Relaxed structures: I4/mmm WSi2(101) on Cmme Pb2OClF(001)

8 cells of WSi2(101) on 3 of Pb2OClF(001), with [12-1] along [310]; the film is strained by +1.9% and −2.7% in the plane and +0.5% along its normal. The learned potential PET-MAD placed the film on the substrate, for up to three pairs of terminations. DFT then relaxed up to 6 Å on each side of the interface, with the rest of the substrate held and the rest of the film rigid, and the same atoms of each slab alone.

The interface (24 Cl, 24 F, 24 O, 48 Pb, 64 Si and 32 W atoms), relaxed in r2SCAN+rVV10:
216
Lattice="8.5898 6.2337 0 -8.5898 6.2337 0 0 0 48" pbc="T T F"
F -7.127 6.215 6.572
F -1.4 6.215 6.572
F 4.326 6.215 6.572
Pb -2.735 4.951 7.968
Pb 2.991 4.951 7.968
Pb -5.848 7.517 7.967
Pb -0.121 7.517 7.967
Pb 5.606 7.517 7.967
Pb 0.128 11.185 7.968
Cl 0.001 3.12 8.096
Cl -2.862 9.353 8.096
Cl 2.864 9.353 8.096
O -4.295 6.234 9.16
O 1.431 6.234 9.16
O 7.158 6.234 9.16
O -7.158 6.236 9.32
O -1.431 6.236 9.32
O 4.295 6.236 9.32
Pb -0.049 1.301 10.535
Cl -2.857 3.129 10.508
Cl 2.869 3.129 10.508
Pb -5.678 4.931 10.535
Pb 0.049 4.931 10.535
Pb 5.776 4.931 10.535
Pb -2.913 7.535 10.535
Pb 2.814 7.535 10.535
Cl 0.006 9.363 10.508
F -7.158 6.234 12.155
F -4.295 6.234 12.155
F -1.432 6.234 12.155
F 1.432 6.234 12.155
F 4.295 6.234 12.155
F 7.158 6.234 12.155
Cl 0 3.117 13.743
Cl -2.863 9.351 13.743
Cl 2.863 9.351 13.743
Pb -2.863 4.931 13.751
Pb 2.863 4.931 13.751
Pb -5.726 7.537 13.751
Pb 0 7.536 13.751
Pb 5.726 7.537 13.751
Pb 0 11.165 13.751
O -7.158 6.234 15.023
O -4.295 6.234 15.023
O -1.432 6.234 15.023
O 1.432 6.234 15.023
O 4.295 6.234 15.023
O 7.158 6.234 15.023
Pb 0 1.303 16.294
Cl -2.863 3.117 16.302
Cl 2.863 3.117 16.302
Pb -5.726 4.931 16.294
Pb 0 4.931 16.294
Pb 5.726 4.931 16.294
Pb -2.863 7.537 16.294
Pb 2.863 7.537 16.294
Cl 0 9.35 16.302
F -7.158 6.234 17.89
F -4.295 6.234 17.89
F -1.432 6.234 17.89
F 1.432 6.234 17.89
F 4.295 6.234 17.89
F 7.158 6.234 17.89
Cl 0 3.117 19.478
Pb -2.863 4.931 19.485
Pb 2.863 4.931 19.485
Pb -5.726 7.537 19.485
Pb 0 7.536 19.485
Pb 5.726 7.537 19.485
Cl -2.863 9.351 19.478
Cl 2.863 9.351 19.478
Pb 0 11.165 19.485
O -7.158 6.234 20.757
O -4.295 6.234 20.757
O -1.432 6.234 20.757
O 1.432 6.234 20.757
O 4.295 6.234 20.757
O 7.158 6.234 20.757
Pb 0 1.303 22.029
Cl -2.863 3.117 22.037
Cl 2.863 3.117 22.037
Pb -5.726 4.931 22.029
Pb 0 4.931 22.029
Pb 5.726 4.931 22.029
Pb -2.863 7.537 22.029
Pb 2.863 7.537 22.029
Cl 0 9.35 22.037
F -7.158 6.234 23.624
F -4.295 6.234 23.624
F -1.432 6.234 23.624
F 1.432 6.234 23.624
F 4.295 6.234 23.624
F 7.158 6.234 23.624
Cl 0.013 2.998 25.109
Pb -2.793 4.922 25.232
Pb -5.669 7.534 25.185
Pb 0.017 7.511 25.238
Pb 5.678 7.545 25.229
Cl 2.853 9.429 25.17
Pb -0.03 11.194 25.214
Pb 2.843 4.94 25.252
Cl -2.847 9.403 25.369
O -4.235 6.223 26.492
O 1.411 6.225 26.53
O -7.129 6.252 26.49
O 7.147 6.284 26.531
O -1.404 6.219 26.562
O 4.269 6.242 26.58
Pb 0.044 1.435 27.601
Cl -2.882 3.12 27.612
Cl 2.903 3.179 27.572
Pb -5.692 4.869 27.609
Cl -0.026 9.265 27.604
Pb -2.779 7.545 27.762
Pb 2.787 7.519 27.836
Pb 0.056 4.907 27.906
Pb 5.712 5.046 27.853
F -4.967 6.879 29.091
F -0.171 11.848 29.198
F 1.84 5.791 29.275
Si -0.679 2.482 30.734
Si 3.666 3.925 30.74
Si -0.794 5.614 30.677
Si -0.638 8.701 30.747
Si -4.951 4.008 30.77
Si -5.017 7.152 30.763
Si 3.711 7.214 30.766
Si -0.746 11.804 30.779
W 1.859 5.596 31.609
W 1.801 2.471 31.699
W -2.49 4.025 31.719
W -2.479 7.154 31.719
W 6.118 7.159 31.706
W 1.822 8.708 31.709
W -2.486 10.212 31.694
W -6.748 5.558 31.772
Si 0.01 4.056 32.543
Si 4.309 5.57 32.542
Si 0.022 7.115 32.546
Si 0.013 0.914 32.573
Si -4.281 5.579 32.587
Si -4.297 8.703 32.623
Si 4.302 8.709 32.619
Si 0.006 10.241 32.596
Si -1.815 2.473 33.604
Si 2.463 4.04 33.583
Si -1.835 5.583 33.607
Si 6.761 5.58 33.595
Si -6.122 7.148 33.613
Si 2.467 7.12 33.584
Si -1.82 8.687 33.613
Si 2.474 10.241 33.626
W 0.629 2.474 34.616
W -3.666 4.018 34.636
W 4.922 4.025 34.618
W 0.631 5.583 34.595
W -3.674 7.141 34.63
W 4.925 7.135 34.613
W 0.627 8.687 34.621
W 0.622 11.812 34.619
Si -1.214 0.906 35.592
Si 3.071 2.47 35.598
Si -1.216 4.025 35.596
Si -5.518 5.581 35.606
Si 3.078 5.581 35.595
Si -1.22 7.135 35.598
Si 3.077 8.688 35.599
Si -1.217 10.254 35.595
Si 1.225 0.904 36.603
Si -3.07 2.463 36.603
Si 1.225 4.021 36.603
Si -3.07 5.579 36.603
Si 5.52 5.579 36.603
Si 1.225 7.138 36.603
Si -3.07 8.696 36.603
Si 1.225 10.255 36.603
W -0.608 2.464 37.572
W -4.903 4.022 37.572
W 3.687 4.022 37.572
W -0.608 5.58 37.572
W -4.903 7.139 37.572
W 3.686 7.139 37.572
W -0.608 8.697 37.572
W -0.608 11.814 37.572
Si 1.856 2.463 38.592
Si -2.439 4.021 38.592
Si -6.734 5.58 38.592
Si 1.856 5.58 38.592
Si -2.439 7.138 38.592
Si 6.151 7.138 38.592
Si 1.856 8.697 38.592
Si -2.439 10.255 38.592
Si 0.007 0.901 39.596
Si 0.007 4.018 39.596
Si -4.288 5.576 39.596
Si 4.301 5.576 39.596
Si 0.007 7.134 39.596
Si -4.288 8.693 39.596
Si 4.302 8.693 39.596
Si 0.007 10.251 39.596
W -1.826 2.46 40.491
W 2.469 4.018 40.491
W -1.826 5.576 40.491
W 6.764 5.577 40.491
W -6.12 7.135 40.491
W 2.469 7.135 40.491
W -1.826 8.693 40.491
W 2.469 10.252 40.491
Si 0.65 2.456 41.466
Si -3.644 4.014 41.466
Si 4.945 4.014 41.466
Si 0.65 5.573 41.466
Si -3.644 7.131 41.466
Si 4.945 7.131 41.466
Si 0.65 8.69 41.466
Si 0.65 11.806 41.466

The strained slab of I4/mmm WSi2(101) alone (64 Si and 32 W atoms), relaxed in r2SCAN+rVV10:
96
Lattice="8.5898 6.2337 0 -8.5898 6.2337 0 0 0 24" pbc="T T F"
Si -0.65 2.459 6.606
Si -4.945 4.018 6.606
Si 3.645 4.018 6.605
Si -0.65 5.576 6.606
Si -4.945 7.134 6.606
Si 3.645 7.135 6.605
Si -0.65 8.693 6.605
Si -0.65 11.81 6.605
W 1.835 2.459 7.596
W -2.459 4.018 7.596
W -6.754 5.576 7.596
W 1.836 5.576 7.596
W -2.459 7.135 7.596
W 6.13 7.135 7.596
W 1.835 8.693 7.596
W -2.459 10.251 7.596
Si 0.018 0.901 8.468
Si 0.018 4.018 8.468
Si -4.277 5.576 8.468
Si 4.313 5.576 8.468
Si 0.018 7.135 8.468
Si -4.277 8.693 8.468
Si 4.313 8.693 8.468
Si 0.018 10.251 8.468
Si -1.822 2.459 9.495
Si 2.473 4.018 9.495
Si -1.821 5.576 9.495
Si 6.768 5.576 9.495
Si -6.116 7.134 9.495
Si 2.473 7.135 9.495
Si -1.822 8.693 9.495
Si 2.473 10.251 9.495
W 0.629 2.459 10.517
W -3.666 4.018 10.517
W 4.924 4.018 10.517
W 0.629 5.576 10.517
W -3.666 7.134 10.517
W 4.924 7.135 10.517
W 0.629 8.693 10.517
W 0.629 11.81 10.517
Si -1.216 0.901 11.487
Si 3.079 2.459 11.487
Si -1.216 4.018 11.487
Si -5.511 5.576 11.487
Si 3.079 5.576 11.487
Si -1.216 7.135 11.487
Si 3.079 8.693 11.487
Si -1.216 10.251 11.487
Si 1.231 0.9 12.499
Si -3.064 2.459 12.499
Si 1.231 4.017 12.499
Si -3.064 5.576 12.499
Si 5.526 5.576 12.499
Si 1.231 7.134 12.499
Si -3.064 8.692 12.499
Si 1.231 10.251 12.499
W -0.603 2.46 13.468
W -4.898 4.018 13.468
W 3.692 4.018 13.468
W -0.603 5.577 13.468
W -4.898 7.135 13.468
W 3.692 7.135 13.468
W -0.603 8.694 13.468
W -0.603 11.81 13.468
Si 1.862 2.459 14.488
Si -2.433 4.018 14.488
Si -6.728 5.576 14.488
Si 1.862 5.576 14.488
Si -2.433 7.135 14.488
Si 6.156 7.135 14.488
Si 1.862 8.693 14.488
Si -2.433 10.251 14.488
Si 0.012 0.897 15.492
Si 0.012 4.014 15.492
Si -4.283 5.572 15.492
Si 4.307 5.572 15.492
Si 0.012 7.131 15.492
Si -4.283 8.689 15.492
Si 4.307 8.689 15.492
Si 0.012 10.247 15.492
W -1.82 2.456 16.387
W 2.475 4.014 16.387
W -1.82 5.573 16.387
W 6.77 5.573 16.387
W -6.115 7.131 16.387
W 2.475 7.131 16.387
W -1.82 8.69 16.387
W 2.475 10.248 16.387
Si 0.656 2.452 17.362
Si -3.639 4.01 17.362
Si 4.951 4.01 17.362
Si 0.656 5.569 17.362
Si -3.639 7.127 17.362
Si 4.951 7.127 17.362
Si 0.656 8.686 17.362
Si 0.656 11.803 17.362
